Relaxed crystal structures

PbSnSe2 (Amm2), relaxed in vdW-DF3-opt2:
{"group": "Amm2", "cell": {"a": 4.352, "b": 4.271, "c": 11.833}, "sites": [["Sn", "2a", 0, 0, 0.128], ["Se", "2a", 0, 0, 0.3558], ["Pb", "2b", 0.5, 0, 0.8788], ["Se", "2b", 0.5, 0, 0.6342]]}

PbSnSe2 (P4mm), relaxed in vdW-DF3-opt2:
{"group": "P4mm", "cell": {"a": 4.308, "c": 6.115}, "sites": [["Pb", "1a", 0, 0, 0], ["Sn", "1b", 0.5, 0.5, 0.4942], ["Se", "1a", 0, 0, 0.5081], ["Se", "1b", 0.5, 0.5, 0.0225]]}

SnGeSe2 (Pm), relaxed in vdW-DF3-opt2:
{"group": "Pm", "cell": {"a": 4.288, "b": 4.085, "c": 6.167, "beta": 112.39}, "sites": [["Ge", "1a", 0.894, 0, 0], ["Se", "1b", 0.503, 0.5, 0.0164], ["Se", "1a", 0.2167, 0, 0.44], ["Sn", "1b", 0.7255, 0.5, 0.5048]]}

SnGeSe2 (Pmc21), relaxed in vdW-DF3-opt2:
{"group": "Pmc2_1", "cell": {"a": 4.021, "b": 4.443, "c": 11.251}, "sites": [["Sn", "2a", 0, 0.1463, 0], ["Ge", "2b", 0.5, 0.3702, 0.2361], ["Se", "2a", 0, 0.2491, 0.7508], ["Se", "2b", 0.5, 0.2791, 0.4601]]}

PbSnS2 (Cm), relaxed in vdW-DF3-opt2:
{"group": "Cm", "cell": {"a": 11.57, "b": 4.082, "c": 4.257, "beta": 91.11}, "sites": [["Sn", "2a", 0.125, 0, 0.08], ["S", "2a", 0.3457, 0, 0.0386], ["Pb", "2a", 0.8774, 0, 0.575], ["S", "2a", 0.6377, 0, 0.5088]]}

PbSnSeS (Cm), relaxed in vdW-DF3-opt2:
{"group": "Cm", "cell": {"a": 11.664, "b": 4.182, "c": 4.301, "beta": 90.6}, "sites": [["Sn", "2a", 0.125, 0, 0.065], ["S", "2a", 0.3443, 0, 0.0456], ["Pb", "2a", 0.8754, 0, 0.5837], ["Se", "2a", 0.6271, 0, 0.5274]]}

PbSnSeS (Cm), relaxed in vdW-DF3-opt2:
{"group": "Cm", "cell": {"a": 11.695, "b": 4.149, "c": 4.421, "beta": 91.85}, "sites": [["Sn", "2a", 0.125, 0, 0.09], ["Se", "2a", 0.3547, 0, 0.0327], ["Pb", "2a", 0.8788, 0, 0.5667], ["S", "2a", 0.642, 0, 0.4912]]}

PbSnSe2 (Cm), relaxed in vdW-DF3-opt2:
{"group": "Cm", "cell": {"a": 11.82, "b": 4.249, "c": 4.418, "beta": 91.16}, "sites": [["Sn", "2a", 0.125, 0, 0.075], ["Se", "2a", 0.3531, 0, 0.0442], ["Pb", "2a", 0.8773, 0, 0.5751], ["Se", "2a", 0.6322, 0, 0.5162]]}

PbSnS2 (Pm), relaxed in vdW-DF3-opt2:
{"group": "Pm", "cell": {"a": 4.198, "b": 4.131, "c": 5.992, "beta": 105.29}, "sites": [["Sn", "1a", 0.071, 0, 0], ["S", "1b", 0.5011, 0.5, 0.0269], ["S", "1a", 0.1782, 0, 0.4444], ["Pb", "1b", 0.6806, 0.5, 0.5135]]}

Pb3Sn3Se5S (Cm), relaxed in vdW-DF3-opt2:
{"group": "Cm", "cell": {"a": 11.782, "b": 12.643, "c": 4.421, "beta": 91.54}, "sites": [["Sn", "2a", 0.125, 0, 0.078], ["Sn", "4b", 0.1248, 0.3398, 0.0894], ["Se", "2a", 0.3541, 0, 0.0465], ["Se", "4b", 0.3531, 0.3339, 0.0452], ["Pb", "2a", 0.877, 0, 0.5754], ["Pb", "4b", 0.8783, 0.3326, 0.5805], ["S", "2a", 0.6413, 0, 0.5027], ["Se", "4b", 0.6328, 0.3311, 0.5142]]}

Pb5Sn5Se9S (Cm), relaxed in vdW-DF3-opt2:
{"group": "Cm", "cell": {"a": 11.802, "b": 21.141, "c": 4.419, "beta": 91.33}, "sites": [["Sn", "2a", 0.125, 0, 0.077], ["Sn", "4b", 0.123, 0.2014, 0.0789], ["Sn", "4b", 0.124, 0.4045, 0.0907], ["Se", "2a", 0.3539, 0, 0.0476], ["Se", "4b", 0.3513, 0.2005, 0.0467], ["Se", "4b", 0.352, 0.4006, 0.0454], ["Pb", "2a", 0.8762, 0, 0.5741], ["Pb", "4b", 0.8759, 0.1993, 0.5784], ["Pb", "4b", 0.8769, 0.3994, 0.5809], ["S", "2a", 0.6406, 0, 0.5063], ["Se", "4b", 0.6306, 0.198, 0.517], ["Se", "4b", 0.6317, 0.3995, 0.5172]]}

Pb5Sn5Se9S (Pmc21), relaxed in vdW-DF3-opt2:
{"group": "Pmc2_1", "cell": {"a": 4.26, "b": 22.031, "c": 11.791}, "sites": [["Pb", "2a", 0, 0.0314, 0], ["Pb", "2a", 0, 0.1693, 0.4976], ["Pb", "2a", 0, 0.2319, 0.0044], ["Pb", "2a", 0, 0.3696, 0.5006], ["Pb", "2a", 0, 0.4306, 0.0015], ["Sn", "2b", 0.5, 0.072, 0.7589], ["Sn", "2b", 0.5, 0.1296, 0.2599], ["Sn", "2b", 0.5, 0.2719, 0.7593], ["Sn", "2b", 0.5, 0.3224, 0.2592], ["Sn", "2b", 0.5, 0.4732, 0.7614], ["Se", "2a", 0, 0.0454, 0.2481], ["Se", "2a", 0, 0.156, 0.7452], ["Se", "2a", 0, 0.3561, 0.7477], ["Se", "2a", 0, 0.4426, 0.2487], ["Se", "2b", 0.5, 0.0594, 0.5298], ["Se", "2b", 0.5, 0.1408, 0.0309], ["Se", "2b", 0.5, 0.2599, 0.5282], ["Se", "2b", 0.5, 0.3397, 0.0296], ["Se", "2b", 0.5, 0.4603, 0.5314], ["S", "2a", 0, 0.2455, 0.2414]]}

Pb5Sn5Se9S (P4/m), relaxed in vdW-DF3-opt2:
{"group": "P4/m", "cell": {"a": 9.603, "c": 6.072}, "sites": [["S", "1a", 0, 0, 0], ["Se", "4j", 0.1982, 0.4026, 0], ["Sn", "1c", 0.5, 0.5, 0], ["Sn", "4j", 0.2935, 0.0978, 0], ["Pb", "1b", 0, 0, 0.5], ["Pb", "4k", 0.1996, 0.401, 0.5], ["Se", "1d", 0.5, 0.5, 0.5], ["Se", "4k", 0.2988, 0.1003, 0.5]]}
